Relaxed structures from a DFT study of N in place of O at the 180° domain wall on (11-20) in R3c LiNbO3

They can include metastable forms and reference structures, such as a clean host or a free molecule. Learned potentials proposed many of the starting structures, and made any amorphous part.

The defect with the wall at one place (Li44NNb44O131, charge -1), relaxed in r2SCAN+rVV10:
220
Lattice="9.2254 2.9541 0 -9.2254 5.9081 0 4.6119 1.4767 28.1051" pbc="T T T"
O -1.571 2.259 0.289
O 3.051 4.895 0.333
O -6.184 5.213 0.289
O -1.561 7.85 0.333
O 3.154 2.047 0.619
O -1.459 5.001 0.618
Nb 4.096 3.545 1.24
Nb -0.517 6.499 1.24
Nb -2.803 3.516 1.304
Li 0.192 3.574 1.329
Li 7.053 3.575 1.291
Nb -7.416 6.47 1.305
Li -4.42 6.529 1.33
Li 2.441 6.529 1.29
O 5.472 4.987 1.957
O 0.86 7.941 1.958
O 5.46 2.273 2.207
O 0.847 5.227 2.206
O 0.887 1.936 2.255
O -3.725 4.889 2.255
O -1.413 3.393 2.817
O -6.026 6.346 2.816
O 3.192 3.75 2.922
O -1.42 6.703 2.922
O 7.795 3.503 3.153
O 3.182 6.457 3.152
Nb -0.516 2.032 3.829
Li 2.502 2.073 3.817
Nb -5.129 4.985 3.829
Li -2.11 5.027 3.819
Nb 1.781 4.994 3.832
Li 4.772 4.979 3.841
Nb -2.831 7.948 3.833
Li 0.158 7.932 3.844
O 0.889 3.486 4.497
O -3.723 6.44 4.497
O 0.888 0.768 4.722
O -3.724 3.722 4.723
O 5.528 3.391 4.827
O 0.915 6.344 4.828
O 3.216 4.871 5.39
O -1.395 7.821 5.39
O -1.415 2.246 5.463
O -6.026 5.201 5.463
O 3.203 2.007 5.707
O -1.407 4.959 5.71
Nb 1.776 0.582 6.389
Nb -2.836 3.533 6.39
Li 0.177 3.541 6.397
Nb 4.087 3.523 6.385
Li 7.089 3.521 6.375
Li -4.44 6.491 6.39
Nb -0.521 6.473 6.388
Li 2.473 6.475 6.382
O 5.507 4.971 7.046
O 0.896 7.926 7.046
O 5.514 2.246 7.28
O 0.906 5.207 7.293
O 0.897 1.92 7.36
O -3.715 4.874 7.36
O -1.409 3.391 7.937
O -6.02 6.345 7.936
O 3.196 3.712 8.02
O -1.413 6.668 8.023
O 7.817 3.489 8.26
O 3.209 6.443 8.265
Nb -0.538 2.049 8.949
Li 2.475 2.05 8.938
Nb 6.389 2.06 8.948
Nb -5.146 5.005 8.946
Li -2.137 5.005 8.939
Li 0.163 7.969 8.945
Nb 1.787 5.011 8.965
Li 4.775 5.016 8.959
O 0.883 3.491 9.599
O -3.728 6.446 9.598
O 10.117 3.736 9.829
O 5.51 6.695 9.834
O 5.508 3.405 9.901
O 0.896 6.359 9.915
O 3.215 4.857 10.48
O -1.404 7.821 10.477
O 7.796 5.195 10.585
O 3.18 8.148 10.582
O 3.194 1.998 10.813
O -1.419 4.964 10.816
Nb 4.094 3.492 11.512
Li 7.077 3.502 11.52
Nb 10.992 3.529 11.499
Li 0.186 3.572 11.508
Li -4.432 6.518 11.504
Nb -0.527 6.472 11.493
Li 2.515 6.462 11.526
Nb 6.382 6.487 11.505
O 5.482 4.985 12.144
O 0.859 7.943 12.151
O 5.5 2.298 12.37
O 0.881 5.243 12.388
O 0.88 1.934 12.475
O -3.773 4.852 12.477
O -1.443 3.433 13.064
O 3.157 3.734 13.115
O -6.088 6.348 13.056
O -1.456 6.713 13.11
O 7.835 3.546 13.357
O 3.183 6.416 13.415
Li 2.445 2.128 14.025
Nb 8.725 5.029 14.028
Li -2.107 5.07 14.018
Li 4.759 5.098 14.002
Li 0.111 8.046 14.03
Nb 1.833 5.085 14.061
Nb -2.843 7.924 14.107
Nb 4.144 8.058 14.091
O 0.884 3.524 14.66
N -3.794 6.463 14.705
O 5.363 3.459 14.994
O 9.985 3.75 15.045
O 0.732 6.376 14.994
O 5.356 6.66 15.061
O -1.515 7.826 15.632
O 3.047 4.834 15.67
O 7.701 5.179 15.684
O 3.035 8.099 15.695
O 2.984 2.107 15.976
O -1.639 5.066 15.979
Li 8.287 3.538 16.625
Li 1.35 3.574 16.607
Nb 4.336 3.602 16.599
Li 3.662 6.472 16.634
Nb 6.62 6.516 16.559
Nb -0.3 6.564 16.629
Nb 2.012 9.481 16.574
Li -3.281 6.507 16.701
O 5.26 5.087 17.31
O 0.642 8.049 17.306
O 9.902 4.86 17.55
O 5.24 2.239 17.617
O 0.63 5.195 17.603
O 5.288 7.799 17.563
O 2.933 3.718 18.175
O -1.69 6.68 18.163
O 7.544 6.305 18.278
O 2.933 9.265 18.276
O 7.571 3.61 18.503
O 2.951 6.566 18.508
Li 3.63 2.088 19.136
Li -0.99 5.04 19.142
Nb 2.038 5.063 19.146
Nb 6.64 2.131 19.158
Li 5.957 5.104 19.169
Nb 8.951 5.099 19.153
Li 1.347 8.047 19.173
Nb 4.338 8.043 19.163
O 0.619 3.64 19.847
O -3.992 6.587 19.847
O 5.246 3.409 20.075
O 0.626 6.361 20.071
O 9.828 3.741 20.185
O 5.213 6.688 20.192
O 2.921 4.863 20.812
O 7.529 5.195 20.752
O -1.693 7.818 20.81
O 2.912 8.148 20.751
O 2.929 2.147 21.053
O -1.687 5.101 21.054
Li 1.347 3.598 21.726
Nb 4.34 3.597 21.719
Li 8.267 3.582 21.703
Li -3.264 6.548 21.727
Nb -0.267 6.548 21.712
Li 3.648 6.534 21.704
Nb 6.645 6.541 21.708
Nb 2.029 9.499 21.704
O 5.224 5.107 22.4
O 0.61 8.062 22.396
O 9.847 4.879 22.647
O 5.234 7.831 22.647
O 5.215 2.248 22.708
O 0.604 5.202 22.709
O 2.905 3.73 23.272
O -1.708 6.684 23.271
O 7.534 6.351 23.383
O 2.92 9.305 23.38
O 7.543 3.632 23.603
O 2.929 6.586 23.604
Li 3.653 2.14 24.259
Li -0.96 5.096 24.258
Nb 2.034 5.082 24.269
Li 5.925 5.053 24.286
Nb 8.939 5.096 24.273
Nb -2.576 8.035 24.267
Li 1.311 8.008 24.282
Nb 4.325 8.051 24.271
O -3.981 6.576 24.949
O 0.633 3.621 24.95
O 5.238 3.372 25.179
O 0.626 6.326 25.179
O 9.838 3.732 25.289
O 5.224 6.688 25.29
O 7.537 5.186 25.849
O 2.924 8.14 25.849
O 2.969 4.848 25.895
O -1.644 7.802 25.895
O 12.18 5.09 26.145
O 7.568 8.044 26.144
Li 1.373 3.546 26.81
Li 8.234 3.548 26.77
Nb 11.228 3.607 26.794
Li -3.24 6.501 26.809
Li 3.622 6.503 26.77
Nb 6.615 6.562 26.793
Nb 4.332 3.579 26.86
Nb -0.282 6.533 26.861
O 5.273 5.075 27.484
O 0.66 8.029 27.485
O 5.376 2.226 27.768
O 10.001 4.864 27.815
O 0.763 5.18 27.768
O 5.388 7.819 27.815

The defect with the wall at one place (Li44NNb44O131, charge -1), relaxed in r2SCAN+rVV10:
220
Lattice="9.2254 2.9541 0 -9.2254 5.9081 0 4.6119 1.4767 28.1051" pbc="T T T"
O -1.577 2.265 0.295
O 3.047 4.899 0.334
O -6.189 5.219 0.295
O -1.564 7.854 0.335
O 3.148 2.052 0.62
O -1.465 5.007 0.619
Nb 4.092 3.55 1.238
Nb -0.519 6.502 1.239
Nb -2.812 3.518 1.297
Li 0.184 3.574 1.328
Li 7.051 3.582 1.291
Nb -7.426 6.473 1.297
Li -4.43 6.53 1.33
Li 2.439 6.536 1.289
O 5.467 4.99 1.959
O 0.855 7.944 1.96
O 5.454 2.276 2.208
O 0.84 5.229 2.207
O 0.884 1.94 2.26
O -3.729 4.893 2.26
O -1.418 3.398 2.819
O -6.031 6.352 2.818
O 3.188 3.756 2.924
O -1.424 6.71 2.924
O 7.788 3.507 3.156
O 3.175 6.461 3.154
Nb -0.521 2.039 3.824
Li 2.495 2.077 3.812
Nb -5.134 4.993 3.822
Li -2.118 5.031 3.815
Nb 1.776 4.997 3.83
Li 4.769 4.983 3.839
Li 0.155 7.936 3.841
Nb -2.836 7.95 3.83
O 0.886 3.49 4.5
O -3.726 6.444 4.498
O 0.884 0.769 4.723
O -3.728 3.723 4.723
O 5.521 3.393 4.831
O 0.908 6.346 4.832
O 3.209 4.879 5.394
O -1.402 7.828 5.396
O -1.414 2.252 5.464
O -6.026 5.207 5.464
O 3.197 2.015 5.707
O -1.412 4.967 5.711
Nb 1.775 0.583 6.384
Nb -2.839 3.535 6.385
Li 0.17 3.54 6.394
Nb 4.082 3.531 6.381
Li 7.086 3.532 6.372
Li -4.448 6.488 6.387
Nb -0.527 6.482 6.385
Li 2.471 6.486 6.381
O 5.507 4.97 7.047
O 0.897 7.925 7.046
O 5.504 2.245 7.284
O 0.898 5.206 7.299
O 0.898 1.921 7.359
O -3.715 4.876 7.357
O -1.408 3.393 7.935
O -6.019 6.347 7.935
O 3.199 3.72 8.028
O -1.409 6.676 8.032
O 7.811 3.486 8.264
O 3.203 6.441 8.271
Nb -0.538 2.051 8.943
Li 2.479 2.053 8.936
Nb 6.381 2.063 8.94
Nb -5.146 5.007 8.943
Li -2.133 5.009 8.937
Li 0.171 7.968 8.936
Nb 1.782 5.011 8.959
Li 4.778 5.012 8.953
O 0.887 3.489 9.599
O -3.723 6.444 9.597
O 10.117 3.729 9.824
O 5.512 6.686 9.823
O 5.502 3.397 9.913
O 0.893 6.354 9.928
O 3.207 4.859 10.505
O -1.415 7.83 10.499
O 7.805 5.195 10.577
O 3.185 8.155 10.576
O 3.196 2.005 10.821
O -1.411 4.971 10.823
Nb 4.089 3.507 11.52
Li 7.072 3.526 11.529
Nb 10.983 3.546 11.497
Li 0.16 3.558 11.496
Li -4.45 6.508 11.5
Nb -0.535 6.494 11.491
Li 2.521 6.489 11.526
Nb 6.374 6.497 11.499
O 5.499 4.972 12.149
O 0.876 7.934 12.154
O 5.501 2.275 12.385
O -3.767 4.858 12.445
O 0.893 5.226 12.398
O 0.887 1.944 12.463
O -1.424 3.421 13.046
O -6.074 6.342 13.044
O -1.414 6.69 13.145
O 3.19 3.714 13.156
O 7.848 3.532 13.376
O 3.214 6.407 13.423
Nb 8.694 5.029 14.04
Nb 1.806 5.056 14.037
Li 4.788 5.061 14.034
Li 2.431 2.071 14.068
Li -2.149 5.013 14.056
Nb -2.858 7.884 14.087
Li 0.15 8.023 14.059
Nb 4.099 8.043 14.092
O 0.899 3.523 14.693
N -3.763 6.424 14.709
O 10.109 3.771 14.973
O 5.49 6.662 14.975
O 5.488 3.419 15.088
O 0.867 6.364 15.068
O -1.42 7.853 15.637
O 3.158 4.886 15.67
O 7.783 5.242 15.699
O 3.105 8.162 15.703
O 3.158 2.03 15.961
O -1.441 4.981 15.952
Nb 4.134 3.528 16.546
Nb 11.013 3.532 16.634
Li 0.179 3.587 16.56
Li 7.128 3.58 16.553
Li -4.479 6.535 16.634
Nb -0.505 6.481 16.587
Li 2.477 6.519 16.585
Nb 6.402 6.477 16.615
O 5.469 4.995 17.293
O 0.83 7.96 17.289
O 5.35 2.251 17.629
O 9.985 4.9 17.566
O 0.75 5.218 17.603
O 5.374 7.837 17.567
O 3.089 3.697 18.242
O 7.696 6.321 18.218
O -1.541 6.645 18.237
O 3.087 9.276 18.198
O 7.602 3.584 18.523
O 2.98 6.545 18.529
Nb 2.045 5.026 19.118
Nb -2.59 8.004 19.125
Li 3.69 2.061 19.17
Li -0.92 5.017 19.186
Li 5.939 5.031 19.219
Nb 8.929 5.098 19.177
Li 1.325 7.973 19.221
Nb 4.325 8.034 19.183
O 0.662 3.612 19.862
O -3.955 6.555 19.864
O 5.297 3.373 20.116
O 0.674 6.322 20.109
O 9.859 3.711 20.176
O 5.245 6.658 20.177
O 7.55 5.191 20.734
O 2.936 8.148 20.728
O 2.944 4.838 20.827
O -1.673 7.783 20.826
O 2.958 2.128 21.054
O -1.657 5.078 21.059
Li 1.362 3.623 21.734
Nb 4.344 3.61 21.723
Li 8.251 3.557 21.695
Li 3.634 6.515 21.699
Nb 6.646 6.55 21.709
Li -3.247 6.571 21.732
Nb -0.265 6.565 21.712
Nb 2.028 9.508 21.696
O 5.242 5.104 22.411
O 0.629 8.059 22.406
O 9.865 4.875 22.641
O 5.25 7.825 22.64
O 5.214 2.246 22.733
O 0.601 5.2 22.734
O 2.909 3.719 23.285
O -1.705 6.673 23.288
O 7.543 6.339 23.378
O 2.929 9.29 23.371
O 7.554 3.624 23.602
O 2.94 6.577 23.602
Li 3.661 2.131 24.255
Li -0.949 5.088 24.254
Nb 2.03 5.08 24.258
Li 5.937 5.054 24.291
Nb 8.945 5.092 24.27
Nb -2.578 8.031 24.259
Li 1.323 8.01 24.285
Nb 4.328 8.051 24.266
O 0.632 3.615 24.955
O -3.982 6.571 24.953
O 5.245 3.377 25.189
O 0.634 6.331 25.19
O 9.84 3.73 25.288
O 5.226 6.687 25.288
O 7.539 5.189 25.845
O 2.927 8.143 25.845
O 2.961 4.846 25.901
O -1.651 7.802 25.902
O 12.181 5.09 26.145
O 7.569 8.045 26.145
Li 1.367 3.553 26.81
Li 8.226 3.552 26.77
Nb 11.228 3.608 26.795
Li -3.247 6.508 26.809
Li 3.613 6.506 26.767
Nb 6.613 6.564 26.791
Nb 4.323 3.592 26.851
Nb -0.289 6.545 26.854
O 5.27 5.08 27.487
O 0.659 8.034 27.488
O 5.364 2.231 27.772
O 9.997 4.867 27.815
O 0.752 5.185 27.772
O 5.386 7.823 27.816
